Relaxed point defects in SiSTe (P-1)

Each is one defect in a periodic cell, named by the atoms that it adds and removes. Nearby atoms may have rearranged, and its site needn't be the most stable one. Unless it was free, the lattice is the bulk crystal's, which may come from another functional.

One S vacancy (S15Si16Te16, charge +2), relaxed in r2SCAN+rVV10:
47
Lattice="4.6961 -7.419 6.591 6.7918 -7.842 -6.6365 7.1846 7.8799 6.606" pbc="T T T"
Si 7.704 -5.023 -3.801
S 8.392 -3.274 -2.761
Te 8.035 -7.193 -2.582
Te 4.857 -2.698 -0.965
Te 10.655 -10.232 -0.865
S 11.28 -6.27 -0.858
Te 11.679 -2.625 -0.763
Si 6.826 -6.8 -0.402
Si 11.613 -8.16 0.139
Si 5.926 -0.838 0.323
Si 12.949 -0.785 0.394
S 6.862 -8.716 0.571
S 1.08 -1.163 0.602
S 8.029 -1.071 0.7
Te 8.053 -4.967 0.789
Te 4.512 -0.509 2.378
S 10.341 -11.86 2.496
Te 10.713 -7.881 2.462
Te 11.622 -0.413 2.51
S 4.552 -4.393 2.684
S 11.442 -4.364 2.786
Si 6.648 -4.844 2.888
Si 7.667 2.788 2.926
Si 13.52 -4.846 2.972
Si 11.027 -10.159 3.584
Si 5.184 -2.573 3.62
Si 12.105 -2.549 3.733
S 7.273 -3.02 3.832
S 14.204 -3.049 3.9
S 8.342 4.499 4.023
Te 7.158 -6.991 4.082
Te 8.02 0.584 4.135
Te 14.106 -6.982 4.182
Te 10.716 -2.414 5.84
S 10.653 -6.354 5.916
S 17.688 -6.308 5.983
Si 6.55 1.11 6.108
S 11.889 1.348 6.055
Si 5.831 -6.662 6.205
Si 12.748 -6.61 6.274
Si 11.924 -0.567 7.02
Te 7.04 -4.805 7.365
Te 7.981 2.684 7.42
Te 13.861 -4.721 7.489
Te 10.677 -0.151 9.177
S 10.303 -4.077 9.265
Si 10.977 -2.354 10.35

One S vacancy (S15Si16Te16, charge -2), relaxed in r2SCAN+rVV10:
47
Lattice="4.6961 -7.419 6.591 6.7918 -7.842 -6.6365 7.1846 7.8799 6.606" pbc="T T T"
S 5.423 -4.654 -3.832
Si 7.526 -4.973 -3.616
S 8.046 -3.153 -2.633
Te 8.255 -7.056 -2.424
Te 10.313 -10.256 -0.982
Te 11.789 -2.682 -0.963
Te 4.624 -2.631 -0.782
S 12.066 -6.85 -0.439
Si 6.85 -6.798 -0.345
Si 12.902 -0.788 0.248
Si 5.881 -0.784 0.336
S 8.003 -1.067 0.518
Si 12.028 -8.806 0.564
S 6.735 -8.721 0.603
S 1.025 -1.011 0.69
Te 8.033 -4.969 0.899
Te 10.11 -8.189 2.314
Te 11.465 -0.427 2.275
Te 4.623 -0.451 2.477
S 4.534 -4.454 2.646
S 11.509 -4.353 2.566
Si 13.644 -4.704 2.798
Si 7.94 2.79 2.945
Si 6.615 -4.812 2.982
Si 12.018 -2.524 3.537
Si 10.634 -10.17 3.656
Si 4.988 -2.629 3.7
S 14.107 -2.866 3.83
Te 14.054 -6.854 4.047
S 7.115 -2.995 3.985
Te 7.167 -6.905 4.243
Te 8.566 0.775 4.2
Te 10.624 -2.37 5.638
S 17.618 -6.31 5.841
S 10.613 -6.293 5.943
S 11.937 1.375 5.91
Si 12.732 -6.556 6.167
Si 5.741 -6.532 6.282
Si 7.385 0.595 6.588
Si 11.823 -0.541 6.866
Te 13.935 -4.707 7.35
Te 8.269 3.01 7.432
Te 6.808 -4.607 7.489
Te 10.447 -0.268 8.958
S 10.527 -4.211 9.245
Si 11.086 -2.368 10.164
S 13.182 -2.72 10.399

One S vacancy (S15Si16Te16, charge +1, atomic moments summing to 0.6 μB), relaxed in r2SCAN+rVV10:
47
Lattice="4.6961 -7.419 6.591 6.7918 -7.842 -6.6365 7.1846 7.8799 6.606" pbc="T T T"
Si 7.72 -5.012 -3.78
Te 8.067 -7.166 -2.551
Te 4.836 -2.669 -0.998
Te 10.65 -10.229 -0.889
S 11.3 -6.276 -0.888
Te 11.668 -2.603 -0.802
Si 6.822 -6.798 -0.397
Si 11.608 -8.158 0.125
Si 5.925 -0.82 0.299
Si 12.921 -0.775 0.379
S 6.843 -8.715 0.571
S 1.052 -1.16 0.59
S 8.019 -1.064 0.705
Te 8.035 -4.965 0.8
Te 4.478 -0.514 2.336
Te 10.585 -7.92 2.396
S 10.358 -11.876 2.495
Te 11.549 -0.437 2.475
S 4.541 -4.4 2.67
S 11.422 -4.394 2.792
Si 6.636 -4.841 2.896
Si 13.503 -4.864 2.986
Si 7.692 2.768 2.958
Si 11.011 -10.135 3.546
Si 5.156 -2.565 3.589
Si 12.078 -2.558 3.701
S 13.08 -10.649 3.808
S 7.247 -2.997 3.813
S 14.173 -3.04 3.881
S 8.337 4.498 4.046
Te 7.182 -6.97 4.105
Te 14.167 -6.951 4.218
Te 8.073 0.588 4.182
Te 10.697 -2.409 5.808
S 10.68 -6.326 5.922
S 17.686 -6.29 5.985
S 11.885 1.352 6.042
Si 6.562 1.089 6.134
Si 5.825 -6.653 6.213
Si 12.773 -6.595 6.29
Si 11.906 -0.57 6.997
Te 7.056 -4.811 7.382
Te 7.978 2.697 7.438
Te 13.901 -4.73 7.533
Te 10.596 -0.203 9.121
S 10.328 -4.114 9.265
Si 10.976 -2.368 10.325

One S vacancy (S31Si32Te32), relaxed in r2SCAN+rVV10:
95
Lattice="-11.6842 7.4 -6.5758 3.3399 7.2264 -13.2201 -2.4885 -15.2989 -0.0149" pbc="T T T"
S -7.345 13.6 -19.116
Te -8.739 2.149 -18.863
Te -6.297 -1.127 -17.416
Te -5.036 6.511 -17.402
S -3.855 10.217 -17.121
Si -10.276 2.275 -16.843
Si -8.717 9.77 -16.817
Si -5.774 -3.242 -16.189
Si -4.511 4.392 -16.181
S -8.166 11.621 -15.88
Te -9.435 0.272 -15.595
Te -8.146 7.667 -15.591
Te -7.187 -3.058 -14.103
Te -0.2 -3.083 -14.124
Te -5.935 4.514 -14.097
Te 1.076 4.568 -14.083
S -0.233 -6.961 -13.864
S -4.717 8.294 -13.85
S -5.896 0.678 -13.814
S 1.082 0.662 -13.8
Si -2.612 8.013 -13.564
Si -10.819 0.392 -13.502
Si -3.794 0.367 -13.541
Si -9.53 7.978 -13.513
Si -5.966 -1.252 -12.876
Si 1.044 -1.289 -12.902
Si -4.765 6.374 -12.891
Si 2.234 6.426 -12.874
S -10.85 -1.562 -12.615
S -3.862 -1.562 -12.598
S -2.659 6.087 -12.615
S -9.564 6.061 -12.547
Te -3.93 -5.432 -12.386
Te -9.601 2.197 -12.273
Te -2.595 2.194 -12.324
Te -8.379 9.836 -12.295
Te -1.635 -8.594 -10.805
Te -7.324 -0.923 -10.783
Te -6.098 6.71 -10.783
Te -0.208 -1.029 -10.744
S -0.708 -4.983 -10.638
S -7.384 -4.873 -10.519
S 0.869 2.749 -10.505
S -6.103 2.764 -10.512
Si -5.292 -5.287 -10.266
Si -12.273 -5.301 -10.219
Si -11.009 2.362 -10.187
Si -4.01 2.36 -10.24
Si 0.168 -3.265 -9.66
Si -6.799 -3.043 -9.565
Si -5.541 4.602 -9.557
Si 1.422 4.601 -9.57
S -11.715 -3.452 -9.285
S -4.707 -3.456 -9.309
S -3.447 4.199 -9.289
S -10.454 4.203 -9.237
Te -4.749 -7.393 -9.035
Te -10.475 0.242 -8.984
Te -3.475 0.247 -9.014
Te -9.25 7.929 -8.902
Te -2.462 -10.535 -7.488
Te -1.108 -3.004 -7.49
Te -8.203 -2.894 -7.475
Te -6.951 4.761 -7.467
S 0.05 0.826 -7.258
S -8.206 -6.757 -7.223
S -1.24 -6.744 -7.22
S -6.955 0.872 -7.221
Si -6.101 -7.052 -6.94
Si -13.156 -6.997 -6.864
Si -11.834 0.553 -6.896
Si -4.851 0.579 -6.933
Si -8.265 -8.685 -6.279
Si -1.276 -8.683 -6.297
Si -7.015 -1.053 -6.27
Si 0.018 -1.101 -6.306
S -6.162 -8.978 -5.991
S -11.87 -1.404 -6.005
S -4.911 -1.35 -5.991
Te -4.912 -5.212 -5.732
Te -10.659 2.401 -5.692
Te -3.685 2.432 -5.725
Te -2.641 -8.349 -4.21
Te -1.385 -0.729 -4.244
S -2.681 -12.31 -3.932
S -8.413 -4.666 -3.926
S -1.419 -4.657 -3.886
Si -6.323 -5.07 -3.644
Si -5.101 2.582 -3.64
Si -2.124 -10.465 -2.988
Si -0.862 -2.808 -2.954
S -7.023 -10.878 -2.701
S -5.761 -3.237 -2.68
Te -5.78 -7.181 -2.418
Te -4.57 0.464 -2.423

One S vacancy (S31Si32Te32, charge -1, atomic moments summing to 0.5 μB), loosely relaxed in r2SCAN+rVV10:
95
Lattice="-11.6842 7.4 -6.5758 3.3399 7.2264 -13.2201 -2.4885 -15.2989 -0.0149" pbc="T T T"
S -8.613 5.879 -19.194
S -7.307 13.562 -19.156
Te -8.562 2.047 -18.866
Te -6.309 -1.131 -17.406
Te -5.04 6.507 -17.404
S -5.067 2.564 -17.13
S -3.838 10.212 -17.123
Si -8.753 9.765 -16.831
Si -9.949 2.356 -16.684
Si -5.757 -3.246 -16.188
Si -4.5 4.399 -16.176
S -8.168 11.6 -15.882
Te -9.456 0.041 -15.631
Te -8.235 7.641 -15.618
Te -7.154 -3.113 -14.094
Te -0.186 -3.08 -14.119
Te -5.922 4.544 -14.092
Te 1.09 4.588 -14.068
S -0.165 -6.936 -13.836
S -5.922 0.665 -13.841
S -4.68 8.32 -13.826
Si -10.787 0.339 -13.557
Si -3.818 0.376 -13.537
Si -9.577 7.984 -13.515
Si -2.575 8.033 -13.53
Si -5.981 -1.259 -12.891
Si 0.952 -1.209 -12.897
Si -4.741 6.391 -12.881
Si 2.28 6.444 -12.877
S -10.863 -1.574 -12.573
S -3.879 -1.547 -12.585
S -9.623 6.07 -12.559
S -2.637 6.101 -12.59
Te -3.859 -5.436 -12.34
Te -9.627 2.207 -12.342
Te -2.642 2.232 -12.34
Te -8.383 9.834 -12.325
Te -1.574 -8.55 -10.796
Te -7.346 -0.933 -10.804
Te -0.417 -0.933 -10.849
Te -6.104 6.716 -10.792
S -7.365 -4.872 -10.522
S -0.381 -4.835 -10.518
S -6.134 2.775 -10.503
S 0.842 2.786 -10.517
Si -5.272 -5.278 -10.251
Si -12.269 -5.306 -10.24
Si -11.024 2.364 -10.247
Si -4.039 2.368 -10.243
Si -6.801 -3.035 -9.567
Si -5.56 4.613 -9.556
Si 1.426 4.624 -9.574
Si 0.406 -3.048 -9.542
S -11.706 -3.463 -9.296
S -4.709 -3.441 -9.295
S -10.449 4.19 -9.276
S -3.468 4.206 -9.289
Te -4.743 -7.387 -9.018
Te -10.492 0.252 -9.011
Te -3.488 0.26 -9.017
Te -9.256 7.902 -8.971
Te -2.462 -10.519 -7.493
Te -8.215 -2.884 -7.479
Te -1.227 -2.86 -7.525
Te -6.963 4.77 -7.466
S -8.21 -6.765 -7.219
S -1.219 -6.752 -7.232
S -6.963 0.88 -7.223
S 0.012 0.882 -7.222
Si -6.106 -7.059 -6.933
Si -13.076 -7.007 -6.867
Si -11.88 0.566 -6.932
Si -4.859 0.586 -6.935
Si -8.273 -8.688 -6.267
Si -1.277 -8.67 -6.287
Si -0.056 -1.063 -6.286
Si -7.022 -1.045 -6.273
S -6.169 -8.984 -5.983
S -4.918 -1.339 -5.986
Te -4.912 -5.217 -5.732
Te -10.693 2.401 -5.708
Te -3.685 2.431 -5.725
Te -2.656 -8.357 -4.208
Te -1.381 -0.685 -4.176
S -2.677 -12.301 -3.942
S -1.435 -4.626 -3.911
Si -6.317 -5.072 -3.638
Si -5.085 2.582 -3.633
Si -2.119 -10.466 -2.977
Si -0.859 -2.793 -2.953
S -7.003 -10.876 -2.705
S -5.748 -3.233 -2.686
Te -5.79 -7.179 -2.402
Te -4.544 0.479 -2.396
S -2.288 -6.525 -0.669

One S vacancy (S15Si16Te16), relaxed in HSE06:
47
Lattice="4.6961 -7.419 6.591 6.7918 -7.842 -6.6365 7.1846 7.8799 6.606" pbc="T T T"
Si 7.339 -4.892 -3.689
Te 8.208 -6.848 -2.407
Te 10.427 -10.192 -0.99
Te 4.914 -2.804 -0.924
Te 11.755 -2.612 -0.916
S 11.734 -6.521 -0.637
Si 6.825 -6.768 -0.318
Si 11.691 -8.456 0.266
Si 5.982 -0.896 0.264
Si 12.884 -0.753 0.309
S 6.791 -8.704 0.585
S 8.076 -1.081 0.63
S 1 -0.986 0.721
Te 8.05 -5.022 0.963
Te 4.55 -0.536 2.29
Te 10.445 -8.233 2.414
Te 11.51 -0.479 2.383
S 9.933 -12.145 2.526
S 4.553 -4.434 2.686
S 11.533 -4.403 2.669
Si 13.614 -4.814 2.94
Si 7.839 2.831 2.943
Si 6.63 -4.821 3.019
Si 10.83 -10.444 3.491
Si 5.072 -2.577 3.605
Si 12.084 -2.565 3.606
S 14.166 -2.973 3.879
S 8.428 4.652 3.893
S 7.145 -2.972 3.954
Te 14.175 -6.91 4.164
Te 8.384 0.742 4.178
Te 7.149 -6.88 4.318
Te 10.699 -2.392 5.691
S 10.682 -6.425 5.863
S 17.608 -6.279 5.915
S 11.913 1.349 5.977
Si 12.779 -6.612 6.223
Si 5.721 -6.503 6.338
Si 7.042 1.053 6.266
Si 11.872 -0.57 6.915
S 7 -0.885 7.172
Te 13.88 -4.737 7.423
Te 8.213 2.874 7.493
Te 6.785 -4.589 7.555
Te 10.512 -0.244 8.994
S 10.454 -4.16 9.282
Si 11.046 -2.337 10.226

One S vacancy (S15Si16Te16, charge -1, atomic moments summing to 0.5 μB), relaxed in HSE06:
47
Lattice="4.6961 -7.419 6.591 6.7918 -7.842 -6.6365 7.1846 7.8799 6.606" pbc="T T T"
Si 7.637 -4.831 -3.513
Te 8.146 -7.118 -2.445
Te 4.754 -2.635 -0.973
Te 10.492 -10.262 -0.949
Te 11.763 -2.605 -0.921
S 11.7 -6.509 -0.742
Si 6.848 -6.846 -0.363
Si 11.578 -8.389 0.284
Si 5.88 -0.848 0.285
Si 12.92 -0.76 0.302
S 6.762 -8.739 0.64
S 7.988 -1.094 0.615
S 1.032 -1.041 0.656
Te 7.989 -4.999 0.863
Te 10.183 -8.132 2.294
Te 4.538 -0.482 2.373
Te 11.539 -0.468 2.378
S 10.239 -11.991 2.64
S 4.529 -4.401 2.658
S 11.508 -4.387 2.658
Si 6.606 -4.827 2.948
Si 13.579 -4.838 2.941
Si 7.861 2.803 2.955
Si 11.053 -10.212 3.599
Si 5.081 -2.569 3.61
Si 12.091 -2.562 3.601
S 7.163 -2.991 3.886
S 14.164 -3.011 3.886
S 8.434 4.634 3.896
Te 14.089 -6.95 4.159
Te 7.131 -6.903 4.218
Te 8.396 0.72 4.205
Te 10.705 -2.406 5.687
S 10.656 -6.33 5.946
S 17.654 -6.285 5.924
S 11.922 1.324 5.973
Si 12.74 -6.615 6.246
Si 5.785 -6.527 6.311
Si 6.986 1.042 6.255
Si 11.863 -0.578 6.923
S 6.895 -0.841 7.239
Te 13.944 -4.806 7.466
Te 8.171 2.854 7.49
Te 6.917 -4.721 7.562
Te 10.477 -0.277 8.99
S 10.48 -4.184 9.27
Si 11.051 -2.359 10.222

One S vacancy (S15Si16Te16, charge -2), relaxed in HSE06:
47
Lattice="4.6961 -7.419 6.591 6.7918 -7.842 -6.6365 7.1846 7.8799 6.606" pbc="T T T"
S 6.099 -4.375 -3.709
Si 8.22 -4.742 -3.36
Te 8.168 -7.253 -2.486
Te 11.676 -2.583 -0.958
Te 4.619 -2.463 -1
Te 10.564 -10.374 -0.863
S 11.678 -6.567 -0.766
Si 6.853 -6.875 -0.463
Si 12.927 -0.786 0.249
Si 11.543 -8.414 0.337
Si 5.761 -0.79 0.353
S 1.028 -1.153 0.531
S 6.721 -8.744 0.603
Te 7.902 -4.957 0.743
S 7.881 -1.058 0.686
Te 10.14 -8.142 2.311
Te 11.58 -0.459 2.343
Te 4.484 -0.452 2.483
S 4.466 -4.375 2.645
S 11.441 -4.38 2.642
Si 13.506 -4.855 2.948
Si 6.547 -4.843 2.853
Si 7.824 2.8 2.958
Si 5.068 -2.577 3.637
Si 12.048 -2.561 3.583
S 7.159 -3.03 3.803
Si 11.345 -9.931 3.89
S 14.111 -3.037 3.897
S 8.369 4.631 3.915
Te 7.079 -6.951 4.069
Te 13.985 -6.965 4.17
Te 8.377 0.727 4.219
Te 10.649 -2.39 5.659
S 17.695 -6.301 5.907
S 11.908 1.314 5.904
S 10.601 -6.253 6.029
Si 5.844 -6.603 6.237
Si 12.67 -6.608 6.281
Si 6.951 1.01 6.267
Si 11.833 -0.563 6.881
S 6.878 -0.85 7.279
Te 7.119 -4.931 7.486
Te 13.924 -4.806 7.478
Te 8.109 2.845 7.501
Te 10.447 -0.284 8.957
S 10.444 -4.197 9.253
Si 10.989 -2.366 10.205
